Relaxed structures: F-43m BeSe(110) on Fd-3m Ge(110)

4 cells of BeSe(110) on 3 of Ge(110), with [1-10] along [1-1-2]; the film is strained by −5.0% and −5.0% in the plane and +3.0% along its normal. The learned potential PET-MAD placed the film on the substrate, for up to three pairs of terminations. DFT then relaxed up to 6 Å on each side of the interface, with the rest of the substrate held and the rest of the film rigid, and the same atoms of each slab alone.

The interface (40 Be, 66 Ge, 6 H and 40 Se atoms), relaxed in r2SCAN+rVV10:
152
Lattice="4.0008 5.658 0 -8.0016 5.658 0 0 0 53.76" pbc="T T F"
H 0.011 1.942 6.659
H -6 5.136 6.655
H -1.999 5.136 6.655
H 2.002 5.136 6.655
H -3.99 7.6 6.659
H 0.011 7.6 6.659
Ge -3.997 2.852 7.901
Ge 0.004 2.852 7.901
Ge -1.997 4.229 7.901
Ge 2.004 4.229 7.901
Ge -3.997 8.509 7.901
Ge -1.997 9.887 7.901
Ge 0.004 1.418 9.872
Ge -5.998 5.659 9.872
Ge -1.997 5.659 9.872
Ge 2.004 5.659 9.872
Ge -3.997 7.076 9.872
Ge 0.004 7.076 9.872
Ge -3.999 2.829 11.875
Ge 0.002 2.829 11.875
Ge -5.999 4.246 11.874
Ge -1.998 4.246 11.874
Ge 2.003 4.246 11.874
Ge -3.999 8.487 11.875
Ge 0 1.415 13.875
Ge -6.001 5.658 13.875
Ge -2 5.658 13.875
Ge 2 5.658 13.875
Ge -4.001 7.072 13.875
Ge 0 7.072 13.875
Ge -4.001 2.829 15.875
Ge 0 2.829 15.875
Ge -6.001 4.244 15.875
Ge -2 4.244 15.875
Ge 2 4.244 15.875
Ge -4.001 8.487 15.875
Ge 0 1.415 17.876
Ge -6.001 5.658 17.876
Ge -2 5.658 17.876
Ge 2 5.658 17.876
Ge -4.001 7.072 17.876
Ge 0 7.072 17.876
Ge -4.001 2.829 19.876
Ge 0 2.829 19.876
Ge -6.001 4.244 19.876
Ge -2 4.244 19.876
Ge 2 4.244 19.876
Ge -4.001 8.487 19.876
Ge 0 1.415 21.877
Ge -6.001 5.658 21.877
Ge -2 5.658 21.877
Ge 2 5.658 21.877
Ge -4.001 7.072 21.877
Ge 0 7.072 21.877
Ge -2.017 9.874 23.848
Ge 0.012 2.865 23.853
Ge -1.998 4.243 23.874
Ge 2.023 4.263 23.888
Ge -3.997 8.438 23.915
Ge -0.013 8.491 23.877
Ge 0.074 1.378 25.775
Ge -6.014 5.571 25.85
Ge 1.977 5.821 25.806
Ge -1.991 5.595 25.896
Ge -4.017 6.986 25.908
Ge -0.077 7.143 25.938
Ge 2.19 4.152 27.523
Ge 0.118 2.884 27.684
Ge -4.11 3.18 27.783
Ge -1.779 4.323 28.031
Ge -3.957 8.274 27.969
Ge -2.247 10.075 27.982
Se 0.824 1.956 29.929
Se 2.704 4.902 29.928
Be -7.123 5.425 29.875
Se -1.202 7.581 29.928
Be -1.479 5.405 30.03
Be -5.086 8.345 29.995
Se -3.561 5.029 30.314
Be -3.486 2.952 30.601
Be -0.166 2.679 31.868
Se -0.315 4.819 31.858
Se -6.383 4.876 31.946
Be 1.715 5.506 31.863
Be -2.219 8.381 31.9
Se -2.217 2.001 31.989
Se -4.29 7.752 31.973
Be -4.368 5.614 32.15
Se 0.719 2.03 33.803
Be -3.234 2.703 33.843
Se 2.653 4.883 33.805
Be -7.301 5.528 33.824
Be -1.232 5.513 33.781
Se -1.279 7.679 33.787
Be -5.246 8.401 33.834
Se -3.291 4.858 33.88
Se -2.298 2.033 35.694
Be -0.253 2.707 35.695
Se -6.299 4.862 35.694
Se -0.297 4.862 35.694
Be -4.254 5.536 35.695
Be 1.748 5.536 35.695
Se -4.298 7.691 35.694
Be -2.253 8.365 35.695
Se 0.703 2.033 37.572
Be -3.253 2.707 37.573
Se -3.298 4.862 37.572
Se 2.703 4.862 37.572
Be -7.254 5.536 37.573
Be -1.253 5.536 37.573
Se -1.298 7.691 37.572
Be -5.254 8.365 37.573
Se -2.298 2.033 39.45
Se -6.299 4.862 39.45
Se -0.297 4.862 39.45
Se -4.298 7.691 39.45
Be -0.253 2.707 39.45
Be -4.254 5.536 39.45
Be 1.748 5.536 39.45
Be -2.253 8.365 39.45
Se 0.703 2.033 41.327
Be -3.253 2.707 41.328
Se -3.298 4.862 41.327
Se 2.703 4.862 41.327
Be -7.254 5.536 41.328
Be -1.253 5.536 41.328
Se -1.298 7.691 41.327
Be -5.254 8.365 41.328
Se -2.306 2.04 43.212
Be -0.259 2.714 43.173
Se -6.307 4.869 43.212
Se -0.306 4.869 43.212
Be -4.26 5.543 43.173
Be 1.741 5.543 43.173
Se -4.307 7.698 43.212
Be -2.26 8.372 43.173
Se 0.706 2.035 45.038
Se -3.295 4.864 45.038
Se 2.707 4.864 45.038
Se -1.294 7.693 45.038
Be -3.238 2.702 45.146
Be -7.239 5.531 45.146
Be -1.237 5.531 45.146
Be -5.238 8.36 45.146
Be -0.556 2.926 46.524
Be -4.556 5.755 46.524
Be 1.445 5.755 46.524
Be -2.556 8.584 46.524
Se -2.393 2.104 47.116
Se -6.393 4.933 47.116
Se -0.392 4.933 47.116
Se -4.393 7.762 47.116

The strained slab of F-43m BeSe(110) alone (40 Be and 40 Se atoms), relaxed in r2SCAN+rVV10:
80
Lattice="4.0008 5.658 0 -8.0016 5.658 0 0 0 30.24" pbc="T T F"
Se 0.607 2.101 6.498
Se -3.394 4.93 6.498
Se 2.607 4.93 6.498
Se -1.394 7.759 6.498
Be -3.545 2.915 7.086
Be -7.546 5.744 7.086
Be -1.545 5.744 7.086
Be -5.546 8.573 7.086
Be -0.241 2.7 8.473
Be -4.242 5.529 8.473
Be 1.759 5.529 8.473
Be -2.242 8.358 8.473
Se -2.3 2.034 8.585
Se -6.301 4.863 8.585
Se -0.3 4.863 8.585
Se -4.3 7.692 8.585
Se 0.69 2.042 10.411
Se -3.311 4.87 10.411
Se 2.69 4.87 10.411
Se -1.31 7.699 10.411
Be -3.26 2.713 10.454
Be -7.261 5.542 10.454
Be -1.26 5.542 10.454
Be -5.261 8.371 10.454
Se -2.299 2.033 12.303
Be -0.254 2.707 12.304
Se -6.3 4.862 12.303
Se -0.298 4.862 12.303
Be -4.255 5.536 12.304
Be 1.747 5.536 12.304
Se -4.299 7.691 12.303
Be -2.254 8.365 12.304
Se 0.702 2.033 14.181
Be -3.255 2.707 14.182
Se -3.299 4.862 14.181
Se 2.702 4.862 14.181
Be -7.255 5.536 14.182
Be -1.254 5.536 14.182
Se -1.299 7.691 14.181
Be -5.255 8.365 14.182
Se -2.299 2.033 16.059
Be -0.254 2.707 16.059
Se -6.3 4.862 16.059
Se -0.298 4.862 16.059
Be -4.255 5.536 16.059
Be 1.747 5.536 16.059
Se -4.299 7.691 16.059
Be -2.254 8.365 16.059
Se 0.702 2.033 17.936
Be -3.255 2.707 17.937
Se -3.299 4.862 17.936
Se 2.702 4.862 17.936
Be -7.255 5.536 17.937
Be -1.254 5.536 17.937
Se -1.299 7.691 17.936
Be -5.255 8.365 17.937
Se -2.308 2.04 19.821
Be -0.26 2.714 19.782
Se -6.308 4.869 19.821
Se -0.307 4.869 19.821
Be -4.261 5.543 19.782
Be 1.74 5.543 19.782
Se -4.308 7.698 19.821
Be -2.261 8.372 19.782
Se 0.705 2.035 21.647
Se -3.296 4.864 21.647
Se 2.706 4.864 21.647
Se -1.295 7.693 21.647
Be -3.239 2.702 21.755
Be -7.24 5.531 21.755
Be -1.238 5.531 21.755
Be -5.239 8.36 21.755
Be -0.557 2.926 23.133
Be -4.558 5.755 23.133
Be 1.444 5.755 23.133
Be -2.557 8.585 23.133
Se -2.394 2.104 23.725
Se -6.394 4.933 23.725
Se -0.393 4.933 23.725
Se -4.394 7.762 23.725
